Relaxed structures from a DFT study of these cases:
- tetrakis(dimethylamido)hafnium adsorbed on a full inhibitor layer of butyl(dimethylamino)dimethylsilane (bound by SiMe2(nBu)(NMe2) → SiC8H20N* + ½ H2; 1.3 per nm²) on bare Cu(111)
- the reaction Hf(NMe2)4 → Hf(NMe2)3* + NMe2* (Hf(NMe2)4 = tetrakis(dimethylamido)hafnium) at a full inhibitor layer of butyl(dimethylamino)dimethylsilane (bound by SiMe2(nBu)(NMe2) → SiC8H20N* + ½ H2; 1.3 per nm²) on bare Cu(111)
- the reaction Hf(NMe2)4 → C8H23HfN4* + H* (by C-H scission; Hf(NMe2)4 = tetrakis(dimethylamido)hafnium) at a full inhibitor layer of butyl(dimethylamino)dimethylsilane (bound by SiMe2(nBu)(NMe2) → SiC8H20N* + ½ H2; 1.3 per nm²) on bare Cu(111)
- the reaction [C8H20NSi]* + Hf(NMe2)4 → NMe2* + [C8H20NSi]Hf(NMe2)3* (Hf(NMe2)4 = tetrakis(dimethylamido)hafnium) at a full inhibitor layer of butyl(dimethylamino)dimethylsilane (bound by SiMe2(nBu)(NMe2) → SiC8H20N* + ½ H2; 1.3 per nm²) on bare Cu(111)
- tetrakis(dimethylamido)hafnium adsorbed on a full inhibitor layer of butyl(dimethylamino)dimethylsilane (bound by SiMe2(nBu)(NMe2) → SiC8H20N* + ½ H2; 1.3 per nm²), less one molecule per cell, on bare Cu(111)
- the reaction Hf(NMe2)4 → C8H23HfN4* + H* (by C-H scission; Hf(NMe2)4 = tetrakis(dimethylamido)hafnium) at a full inhibitor layer of butyl(dimethylamino)dimethylsilane (bound by SiMe2(nBu)(NMe2) → SiC8H20N* + ½ H2; 1.3 per nm²), less one molecule per cell, on bare Cu(111)

They can include metastable forms and reference structures, such as a clean host or a free molecule. Learned potentials proposed many of the starting structures, and made any amorphous part.

A slab (C16Cu108H40N2Si2), relaxed in r2SCAN+rVV10 with the first 54 atoms held:
168
Lattice="13.0813 0 0 -6.5407 11.3288 0 0 0 25" pbc="T T F"
Cu 2.907 0 6
Cu 7.267 0 6
Cu 11.628 0 6
Cu 0.727 1.259 6
Cu 5.087 1.259 6
Cu 9.448 1.259 6
Cu -1.454 2.518 6
Cu 2.907 2.518 6
Cu 7.267 2.518 6
Cu 0.727 3.776 6
Cu 5.087 3.776 6
Cu 9.448 3.776 6
Cu -1.454 5.035 6
Cu 2.907 5.035 6
Cu 7.267 5.035 6
Cu -3.634 6.294 6
Cu 0.727 6.294 6
Cu 5.087 6.294 6
Cu -1.454 7.553 6
Cu 2.907 7.553 6
Cu 7.267 7.553 6
Cu -3.634 8.811 6
Cu 0.727 8.811 6
Cu 5.087 8.811 6
Cu -5.814 10.07 6
Cu -1.453 10.07 6
Cu 2.907 10.07 6
Cu 1.454 0 8.056
Cu 5.814 0 8.056
Cu 10.174 0 8.056
Cu -0.727 1.259 8.056
Cu 3.634 1.259 8.056
Cu 7.994 1.259 8.056
Cu 1.454 2.518 8.056
Cu 5.814 2.518 8.056
Cu 10.174 2.518 8.056
Cu -0.727 3.776 8.056
Cu 3.634 3.776 8.056
Cu 7.994 3.776 8.056
Cu -2.907 5.035 8.056
Cu 1.454 5.035 8.056
Cu 5.814 5.035 8.056
Cu -0.727 6.294 8.056
Cu 3.634 6.294 8.056
Cu 7.994 6.294 8.056
Cu -2.907 7.553 8.056
Cu 1.454 7.553 8.056
Cu 5.814 7.553 8.056
Cu -5.087 8.811 8.056
Cu -0.727 8.811 8.056
Cu 3.634 8.811 8.056
Cu -2.907 10.07 8.056
Cu 1.454 10.07 8.056
Cu 5.814 10.07 8.056
Cu 2.182 1.247 10.103
Cu 10.896 1.244 10.082
Cu 0.007 2.524 10.117
Cu 4.358 2.502 10.102
Cu 8.719 2.501 10.079
Cu -2.171 3.781 10.134
Cu 2.167 3.763 10.11
Cu 6.536 3.763 10.081
Cu 4.343 5.025 10.096
Cu 8.713 5.022 10.085
Cu -2.175 6.252 10.129
Cu 2.172 6.276 10.088
Cu 6.529 6.285 10.093
Cu -0.01 7.534 10.076
Cu 4.356 7.543 10.093
Cu 8.71 7.539 10.083
Cu -2.196 8.796 10.072
Cu 2.18 8.799 10.082
Cu 6.535 8.799 10.093
Cu -4.356 10.076 10.121
Cu 0.005 10.078 10.116
Cu 4.35 10.055 10.086
Cu -2.186 11.322 10.084
Cu 2.142 11.317 10.137
Cu 6.531 11.315 10.085
Cu 6.515 1.229 10.168
Cu -0.019 5.001 10.165
Cu 0.708 1.206 12.097
Cu 9.441 1.247 12.113
Cu 2.898 2.513 12.126
Cu 7.272 2.525 12.102
Cu 11.609 2.481 12.101
Cu 5.091 3.793 12.096
Cu 9.421 3.759 12.106
Cu 2.912 5.042 12.14
Cu 7.26 5.039 12.119
Cu 0.736 6.312 12.093
Cu 5.081 6.291 12.141
Cu 9.415 6.286 12.11
Cu -1.47 7.547 12.088
Cu 2.913 7.547 12.135
Cu 7.252 7.541 12.139
Cu -3.653 8.779 12.128
Cu 0.74 8.785 12.09
Cu 5.085 8.796 12.139
Cu -1.468 10.012 12.061
Cu 2.91 10.043 12.121
Cu 7.262 10.044 12.134
Cu 5.071 11.291 12.114
Cu 5.036 1.246 12.209
Cu -3.623 11.303 12.189
Cu 0.756 3.747 12.272
Cu -1.469 5.023 12.36
Cu 0.703 11.317 12.351
C 4.156 0.846 14.007
H 11.53 1.954 14.179
C 1.247 3.857 14.213
H -2.85 11.207 14.262
H 0.773 0.693 14.422
H 3.459 1.615 14.375
H 7.103 2.954 14.431
H 1.874 3.015 14.525
H 1.817 4.763 14.464
H -1.419 7.252 14.482
H 0.817 9.184 14.536
H 5.434 3.396 14.571
N -1.391 5.144 14.588
H -0.899 9.611 14.618
N 0.431 11.264 14.59
H 9.807 4.185 14.705
H -3.336 5.946 14.738
H 0.198 6.553 14.658
H 2.493 10.872 14.774
H 8.605 1.255 14.863
C -0.845 6.458 14.975
C 0.097 9.881 14.982
Si 5.647 1.058 15.106
C 6.232 2.848 15.098
C -2.774 5.074 15.092
C 8.294 0.253 15.16
C 11.773 2.24 15.22
Si -0.308 3.83 15.215
C 0.687 0.624 15.52
H 6.94 9.811 15.486
H 11.693 0.154 15.725
H 10.802 2.475 15.672
H -4.456 10.292 15.661
C 12.351 1.007 15.93
H 1.405 1.347 15.926
C -5.478 10.545 15.953
H -0.905 6.613 16.062
H 0.125 9.757 16.073
H 6.627 4.644 16.201
H -2.809 5.066 16.192
H 8.29 0.183 16.258
H 8.623 3.113 16.416
C 6.528 3.573 16.417
C 5.123 0.582 16.851
H -1.906 10.934 16.87
H 12.322 1.156 17.016
C 0.062 4.219 17.02
H -5.556 10.432 17.038
C 7.792 3.111 17.13
H 5.674 3.484 17.099
H 0.689 5.106 17.135
H 4.388 1.312 17.203
H 7.68 2.073 17.458
H 0.608 3.379 17.458
H 5.942 0.568 17.574
H -0.845 4.361 17.615
H 8.29 5.025 18.013
C 8.146 3.987 18.323
H 9.063 3.653 18.811
H 7.348 3.978 19.07

A slab (C24Cu108H64HfN6Si2), relaxed in r2SCAN+rVV10 with the first 54 atoms held:
205
Lattice="13.0813 0 0 -6.5407 11.3288 0 0 0 27.5" pbc="T T F"
Cu 2.907 0 6
Cu 7.267 0 6
Cu 11.628 0 6
Cu 0.727 1.259 6
Cu 5.087 1.259 6
Cu 9.448 1.259 6
Cu -1.454 2.518 6
Cu 2.907 2.518 6
Cu 7.267 2.518 6
Cu 0.727 3.776 6
Cu 5.087 3.776 6
Cu 9.448 3.776 6
Cu -1.454 5.035 6
Cu 2.907 5.035 6
Cu 7.267 5.035 6
Cu -3.634 6.294 6
Cu 0.727 6.294 6
Cu 5.087 6.294 6
Cu -1.454 7.553 6
Cu 2.907 7.553 6
Cu 7.267 7.553 6
Cu -3.634 8.811 6
Cu 0.727 8.811 6
Cu 5.087 8.811 6
Cu -5.814 10.07 6
Cu -1.453 10.07 6
Cu 2.907 10.07 6
Cu 1.454 0 8.055
Cu 5.814 0 8.055
Cu 10.174 0 8.055
Cu -0.727 1.259 8.055
Cu 3.634 1.259 8.055
Cu 7.994 1.259 8.055
Cu 1.454 2.518 8.055
Cu 5.814 2.518 8.055
Cu 10.174 2.518 8.055
Cu -0.727 3.776 8.055
Cu 3.634 3.776 8.055
Cu 7.994 3.776 8.055
Cu -2.907 5.035 8.055
Cu 1.454 5.035 8.055
Cu 5.814 5.035 8.055
Cu -0.727 6.294 8.055
Cu 3.634 6.294 8.055
Cu 7.994 6.294 8.055
Cu -2.907 7.553 8.055
Cu 1.454 7.553 8.055
Cu 5.814 7.553 8.055
Cu -5.087 8.811 8.055
Cu -0.727 8.811 8.055
Cu 3.634 8.811 8.055
Cu -2.907 10.07 8.055
Cu 1.454 10.07 8.055
Cu 5.814 10.07 8.055
Cu 2.177 1.249 10.094
Cu 6.516 1.241 10.124
Cu 10.89 1.262 10.077
Cu -0.013 2.511 10.087
Cu 4.366 2.478 10.138
Cu 8.713 2.506 10.078
Cu -2.18 3.801 10.135
Cu 2.169 3.758 10.081
Cu 6.532 3.757 10.085
Cu -0.031 5.021 10.106
Cu 4.351 5.012 10.084
Cu 8.719 5.039 10.131
Cu -2.21 6.285 10.138
Cu 2.156 6.265 10.082
Cu 6.53 6.274 10.082
Cu -0.008 7.533 10.081
Cu 4.368 7.546 10.101
Cu 8.715 7.523 10.105
Cu -2.17 8.8 10.12
Cu 2.2 8.814 10.101
Cu 6.509 8.807 10.114
Cu -4.361 10.069 10.076
Cu -0.008 10.067 10.084
Cu 4.354 10.051 10.141
Cu -2.185 11.327 10.099
Cu 2.204 11.291 10.131
Cu 6.534 11.323 10.078
Cu 2.867 7.462 12.043
Cu 2.875 0.005 12.12
Cu 11.652 0.067 12.072
Cu 0.723 1.262 12.135
Cu 9.454 1.267 12.12
Cu -1.461 2.543 12.128
Cu 2.887 2.519 12.128
Cu 7.263 2.504 12.122
Cu 0.723 3.744 12.123
Cu 5.079 3.738 12.141
Cu 9.427 3.759 12.125
Cu 2.901 4.986 12.124
Cu 7.225 4.996 12.118
Cu 5.08 6.234 12.111
Cu 0.73 6.256 12.126
Cu 7.213 7.54 12.093
Cu -1.459 7.561 12.145
Cu -3.671 8.807 12.065
Cu 0.743 8.815 12.066
Cu -1.44 10.069 12.131
Cu 7.262 10.074 12.103
Cu 0.778 11.308 12.106
Cu 5.088 8.777 12.249
Cu 5.098 1.205 12.333
Cu -1.469 5.083 12.276
Cu 9.355 6.294 12.299
Cu 2.932 10.049 12.347
N 4.029 9.267 13.893
C 4.512 0.09 13.994
C -1.044 6.364 13.955
H -1.069 7.479 14.047
H 3.409 0.108 14.142
H 2.92 7.456 14.115
H -1.787 10.338 14.112
H 7.793 1.151 14.343
H -0.04 6.114 14.331
H 5.223 10.966 14.265
H 0.49 10.068 14.509
H 10.244 3.514 14.614
H 8.096 8.278 14.552
H 7.12 6.114 14.728
N 9.192 6.481 14.701
C 3.512 8.176 14.7
H -3.243 8.498 14.696
H 11.682 1.558 14.82
C 4.744 10.144 14.803
H 3.195 3.002 14.861
H -0.325 3.731 14.886
H 8.118 4.672 14.898
H 5.703 3.11 14.973
C -4.086 7.894 15.046
H 1.736 5.101 15.14
H 4.209 5.213 15.091
H 1.058 1.594 15.179
C 8.035 5.722 15.186
Si -2.303 5.848 15.206
H 4.327 7.61 15.182
H 5.538 9.598 15.342
C 7.859 1.1 15.443
C 10.697 4.005 15.488
H 2.854 8.548 15.502
Si 5.069 0.804 15.599
C 0.471 10.155 15.606
H 4.069 10.579 15.564
H 8.85 0.691 15.683
C -0.984 3.43 15.713
C -0.992 1.914 15.773
H 7.774 2.123 15.82
C 5.12 2.658 15.788
C 3.71 3.255 15.801
H 0.359 0.225 16.044
N 6.787 0.237 16.023
C 0.388 1.317 16
C 3.702 4.769 15.958
H -0.322 9.516 16
H 1.44 9.808 15.975
C 2.284 5.31 16.064
H -4.199 8.036 16.133
H 2.264 6.389 16.23
H 10.056 3.777 16.35
H 7.931 5.8 16.282
H 2.938 0.256 16.647
H 11.392 1.583 16.551
H 3.118 2.805 16.607
H -0.541 3.844 16.628
H 5.623 2.919 16.733
H 4.288 5.048 16.845
H -1.785 7.72 16.794
C 3.977 0.086 16.943
H 0.827 1.685 16.933
H 1.743 4.83 16.885
C -1.871 6.633 16.874
H -2.437 10.332 17.031
H -0.908 6.251 17.224
H 7.6 3.719 17.317
H -2.619 6.417 17.645
H 3.543 8.799 17.706
H 4.129 0.531 17.928
H 4.757 10.879 17.927
H 1.811 8.731 18.027
Hf 7.551 0.435 18.099
N 2.687 10.641 18.273
C 7.926 3.648 18.354
H 8.923 4.104 18.422
H -0.266 9.075 18.416
C 2.747 9.192 18.352
H 10.488 0.975 18.584
C 3.978 11.213 18.624
N 7.948 2.273 18.801
H 7.241 4.255 18.962
H -1.816 9.456 19.157
C -0.73 9.57 19.274
N -0.358 10.971 19.346
H 2.949 8.852 19.378
H 4.287 10.915 19.637
C 8.436 2.152 20.167
H -0.429 9.02 20.176
H 4.39 0.241 20.278
H 9.46 2.537 20.265
C 5.477 0.316 20.417
H 5.738 1.374 20.45
H 8.453 1.101 20.49
H 7.797 2.697 20.876
H -0.83 11.2 21.396

A slab (C24Cu108H64HfN6Si2), relaxed in r2SCAN+rVV10 with the first 54 atoms held:
205
Lattice="13.0813 0 0 -6.5407 11.3288 0 0 0 27.5" pbc="T T F"
Cu 2.907 0 6
Cu 7.267 0 6
Cu 11.628 0 6
Cu 0.727 1.259 6
Cu 5.087 1.259 6
Cu 9.448 1.259 6
Cu -1.454 2.518 6
Cu 2.907 2.518 6
Cu 7.267 2.518 6
Cu 0.727 3.776 6
Cu 5.087 3.776 6
Cu 9.448 3.776 6
Cu -1.454 5.035 6
Cu 2.907 5.035 6
Cu 7.267 5.035 6
Cu -3.634 6.294 6
Cu 0.727 6.294 6
Cu 5.087 6.294 6
Cu -1.454 7.553 6
Cu 2.907 7.553 6
Cu 7.267 7.553 6
Cu -3.634 8.811 6
Cu 0.727 8.811 6
Cu 5.087 8.811 6
Cu -5.814 10.07 6
Cu -1.453 10.07 6
Cu 2.907 10.07 6
Cu 1.454 0 8.055
Cu 5.814 0 8.055
Cu 10.174 0 8.055
Cu -0.727 1.259 8.055
Cu 3.634 1.259 8.055
Cu 7.994 1.259 8.055
Cu 1.454 2.518 8.055
Cu 5.814 2.518 8.055
Cu 10.174 2.518 8.055
Cu -0.727 3.776 8.055
Cu 3.634 3.776 8.055
Cu 7.994 3.776 8.055
Cu -2.907 5.035 8.055
Cu 1.454 5.035 8.055
Cu 5.814 5.035 8.055
Cu -0.727 6.294 8.055
Cu 3.634 6.294 8.055
Cu 7.994 6.294 8.055
Cu -2.907 7.553 8.055
Cu 1.454 7.553 8.055
Cu 5.814 7.553 8.055
Cu -5.087 8.811 8.055
Cu -0.727 8.811 8.055
Cu 3.634 8.811 8.055
Cu -2.907 10.07 8.055
Cu 1.454 10.07 8.055
Cu 5.814 10.07 8.055
Cu 2.179 1.24 10.089
Cu 6.514 1.234 10.121
Cu 10.885 1.249 10.072
Cu -0.014 2.505 10.082
Cu 4.366 2.476 10.128
Cu 8.708 2.5 10.072
Cu -2.184 3.786 10.12
Cu 2.168 3.756 10.08
Cu 6.532 3.755 10.086
Cu -0.028 5.017 10.098
Cu 4.35 5.012 10.082
Cu 8.717 5.036 10.132
Cu -2.211 6.267 10.134
Cu 2.149 6.26 10.092
Cu 6.527 6.27 10.087
Cu -0.004 7.524 10.079
Cu 4.36 7.541 10.11
Cu 8.713 7.511 10.108
Cu -2.187 8.805 10.085
Cu 2.192 8.807 10.113
Cu 6.506 8.793 10.117
Cu 4.351 10.04 10.132
Cu -4.365 10.063 10.079
Cu -0.008 10.056 10.082
Cu -2.186 11.32 10.095
Cu 2.197 11.281 10.122
Cu 6.535 11.311 10.074
Cu 11.654 0.044 12.059
Cu 0.725 1.249 12.126
Cu 9.441 1.255 12.103
Cu 2.885 2.518 12.118
Cu 7.257 2.496 12.115
Cu 11.617 2.504 12.102
Cu 0.731 3.733 12.107
Cu 5.082 3.739 12.131
Cu 9.419 3.746 12.11
Cu 2.903 4.988 12.122
Cu 7.234 4.997 12.125
Cu 5.078 6.236 12.119
Cu 2.856 7.455 12.067
Cu 7.222 7.528 12.107
Cu -1.465 7.577 12.075
Cu -3.67 8.796 12.061
Cu 0.719 8.794 12.1
Cu -1.443 10.05 12.12
Cu 7.266 10.06 12.104
Cu -3.664 11.325 12.126
Cu 0.766 11.295 12.103
Cu -1.453 5.033 12.238
Cu 0.696 6.263 12.156
Cu 5.084 1.197 12.304
Cu 9.407 6.286 12.32
Cu 5.084 8.779 12.26
Cu 2.918 10.046 12.324
N 4.042 9.365 13.888
C 4.411 0.116 13.959
H 3.303 0.111 14.097
C -0.764 5.544 14.083
H -1.858 10.38 14.113
H 2.95 7.563 14.199
H 5.127 11.167 14.202
H -0.242 6.499 14.261
H 7.593 1.28 14.384
H -1.292 2.641 14.407
H -0.071 4.759 14.415
H -4.071 8.538 14.455
H 9.495 3.496 14.612
N -3.584 6.487 14.641
H -2.344 8.197 14.645
H 0.442 10.161 14.588
H 5.434 3.158 14.711
H 7.419 6.785 14.783
C 3.537 8.311 14.751
C 4.723 10.31 14.756
H 7.915 5.097 14.857
H 2.951 3.176 14.998
H 4.065 5.349 15.04
C -3.344 7.898 14.975
Si -2.223 5.456 15.204
C 8.183 6.106 15.177
H 4.356 7.776 15.259
H 5.566 9.838 15.29
H 0.78 1.572 15.416
H 10.825 1.633 15.445
C 11.292 2.623 15.393
C 10.214 3.705 15.419
Si 4.92 0.911 15.539
C 7.695 1.188 15.477
H 1.639 5.429 15.527
H 2.878 8.725 15.535
H 4.028 10.707 15.519
C 4.981 2.772 15.638
H 8.666 0.724 15.671
C 0.305 10.256 15.675
C 3.609 3.418 15.846
H 7.669 2.194 15.904
C 3.693 4.933 15.985
H -0.542 9.635 15.975
N 6.607 0.348 16.056
H -3.438 8.081 16.057
H 1.218 9.889 16.156
C 2.352 5.555 16.344
H 8.159 6.161 16.279
C 0.282 1.579 16.392
H -0.178 3.671 16.368
H 9.645 3.662 16.361
H 2.769 0.343 16.532
H -0.207 0.608 16.512
C -0.718 2.724 16.471
H 5.65 3.072 16.456
H 2.439 6.626 16.541
H 3.127 3.001 16.74
H 4.443 5.182 16.748
H -1.285 7.099 16.84
C 3.797 0.203 16.874
C -1.764 6.12 16.919
H -2.594 10.454 16.984
H 1.048 1.669 17.165
H 1.928 5.083 17.236
H -1.053 5.45 17.407
H 10.739 0.255 17.479
H -1.187 2.751 17.464
H 9.686 1.657 17.598
H -2.635 6.222 17.577
H 3.867 0.655 17.866
C 10.024 0.766 18.134
H 7.534 4.276 18.219
H 0.066 8.934 18.163
Hf 7.01 0.493 18.255
H 3.443 9.416 18.263
H 5.16 3.745 18.533
N 2.373 11.223 18.476
H -1.647 8.816 18.578
N 6.771 2.407 18.838
H 8.756 3.115 18.765
C 7.745 3.478 18.945
C -0.666 9.144 18.95
H 10.567 1.096 19.031
H 4.681 2.121 19.015
C 2.851 9.961 19.012
C 5.44 2.894 19.166
H 2.02 9.327 19.322
N -0.676 10.552 19.308
H -0.408 8.513 19.811
H 7.725 3.928 19.947
H 3.492 10.125 19.888
H -2.671 10.594 20.001
H 5.383 3.218 20.214
C -1.652 10.826 20.342
H 4.921 0.545 20.643
H -1.456 10.218 21.235

A slab (C16Cu108H40N2Si2), relaxed in r2SCAN+rVV10 with the first 54 atoms held:
168
Lattice="13.0813 0 0 -6.5407 11.3288 0 0 0 25" pbc="T T F"
Cu 2.907 0 6
Cu 7.267 0 6
Cu 11.628 0 6
Cu 0.727 1.259 6
Cu 5.087 1.259 6
Cu 9.448 1.259 6
Cu -1.454 2.518 6
Cu 2.907 2.518 6
Cu 7.267 2.518 6
Cu 0.727 3.776 6
Cu 5.087 3.776 6
Cu 9.448 3.776 6
Cu -1.454 5.035 6
Cu 2.907 5.035 6
Cu 7.267 5.035 6
Cu -3.634 6.294 6
Cu 0.727 6.294 6
Cu 5.087 6.294 6
Cu -1.454 7.553 6
Cu 2.907 7.553 6
Cu 7.267 7.553 6
Cu -3.634 8.811 6
Cu 0.727 8.811 6
Cu 5.087 8.811 6
Cu -5.814 10.07 6
Cu -1.453 10.07 6
Cu 2.907 10.07 6
Cu 1.454 0 8.056
Cu 5.814 0 8.056
Cu 10.174 0 8.056
Cu -0.727 1.259 8.056
Cu 3.634 1.259 8.056
Cu 7.994 1.259 8.056
Cu 1.454 2.518 8.056
Cu 5.814 2.518 8.056
Cu 10.174 2.518 8.056
Cu -0.727 3.776 8.056
Cu 3.634 3.776 8.056
Cu 7.994 3.776 8.056
Cu -2.907 5.035 8.056
Cu 1.454 5.035 8.056
Cu 5.814 5.035 8.056
Cu -0.727 6.294 8.056
Cu 3.634 6.294 8.056
Cu 7.994 6.294 8.056
Cu -2.907 7.553 8.056
Cu 1.454 7.553 8.056
Cu 5.814 7.553 8.056
Cu -5.087 8.811 8.056
Cu -0.727 8.811 8.056
Cu 3.634 8.811 8.056
Cu -2.907 10.07 8.056
Cu 1.454 10.07 8.056
Cu 5.814 10.07 8.056
Cu 2.18 1.244 10.097
Cu 10.893 1.242 10.083
Cu -0.006 2.509 10.084
Cu 4.37 2.483 10.113
Cu 8.717 2.503 10.079
Cu -2.17 3.784 10.126
Cu 2.175 3.771 10.084
Cu 6.54 3.76 10.08
Cu -0.013 5.029 10.094
Cu 4.354 5.025 10.083
Cu 8.727 5.037 10.135
Cu -2.203 6.265 10.137
Cu 2.152 6.281 10.123
Cu 6.531 6.277 10.091
Cu -0.004 7.529 10.081
Cu 4.355 7.539 10.092
Cu 8.723 7.507 10.12
Cu -2.186 8.812 10.083
Cu 2.18 8.799 10.079
Cu 6.538 8.795 10.086
Cu -4.367 10.072 10.096
Cu -0.007 10.08 10.135
Cu 4.358 10.054 10.086
Cu -2.192 11.322 10.084
Cu 2.141 11.312 10.136
Cu 6.529 11.316 10.088
Cu 6.526 1.223 10.167
Cu 0.714 1.232 12.119
Cu 9.462 1.248 12.105
Cu 2.882 2.532 12.11
Cu 7.268 2.521 12.109
Cu 11.631 2.473 12.103
Cu 0.739 3.739 12.103
Cu 9.442 3.743 12.112
Cu 5.082 3.757 12.102
Cu 2.914 5.022 12.121
Cu 7.245 5.017 12.118
Cu 5.076 6.273 12.132
Cu 2.903 7.531 12.133
Cu 7.234 7.532 12.118
Cu -1.463 7.586 12.06
Cu -3.682 8.786 12.07
Cu 0.74 8.791 12.082
Cu 5.08 8.785 12.139
Cu 2.932 10.031 12.106
Cu -1.481 10.062 12.127
Cu 7.244 10.051 12.127
Cu 5.078 11.295 12.13
Cu 5.046 1.214 12.231
Cu -1.416 5.022 12.228
Cu 0.708 6.275 12.194
Cu -3.664 11.327 12.157
Cu 9.447 6.264 12.354
Cu 0.774 11.315 12.368
C 4.44 0.05 13.895
C -0.517 5.517 14.015
H -2.036 10.28 14.062
H -0.041 6.488 14.243
H 3.439 0.303 14.286
H -0.923 2.598 14.287
H 0.193 4.757 14.37
H 6.36 2.951 14.478
H -3.978 8.37 14.483
H 3.851 2.941 14.628
H 9.833 3.356 14.561
N -3.396 6.335 14.595
H -2.232 8.101 14.629
H 1.774 9.418 14.615
N 0.732 11.256 14.621
H 0.018 9.258 14.691
H 9.354 0.21 14.77
H 8.405 1.7 14.81
H 2.599 5.097 14.836
H 5.092 5.089 14.791
H 7.598 6.532 14.835
H 8.178 4.866 14.857
C -3.212 7.751 14.968
C 0.865 9.85 15.048
Si 5.698 0.644 15.126
C 8.433 0.665 15.147
H 1.245 1.701 15.134
Si -1.974 5.358 15.158
C 8.408 5.882 15.181
H 11.238 1.519 15.296
C -1.408 2.525 15.277
C 5.846 2.498 15.339
C 10.56 3.573 15.359
C 4.476 3.164 15.507
C 4.553 4.68 15.657
C 3.176 5.32 15.741
H 3.237 6.408 15.824
H 0.328 0.54 16.09
C 0.759 1.544 16.103
H -3.286 7.897 16.053
H 0.925 9.765 16.141
H 8.463 0.645 16.247
H 6.472 2.703 16.218
C -0.314 2.602 16.336
H 10.013 3.477 16.306
H 0.154 3.592 16.323
H 8.431 5.916 16.281
H 3.946 2.741 16.37
H 5.15 4.93 16.542
H 2.611 4.941 16.599
H -1.078 7.033 16.801
H -1.444 10.197 16.794
C -1.295 11.279 16.814
H 1.53 1.574 16.876
C -1.519 6.035 16.855
H 4.304 0.398 17.143
H -0.756 2.485 17.333
H -0.782 5.379 17.324
H -2.382 6.084 17.526
H 5.997 0.177 17.575
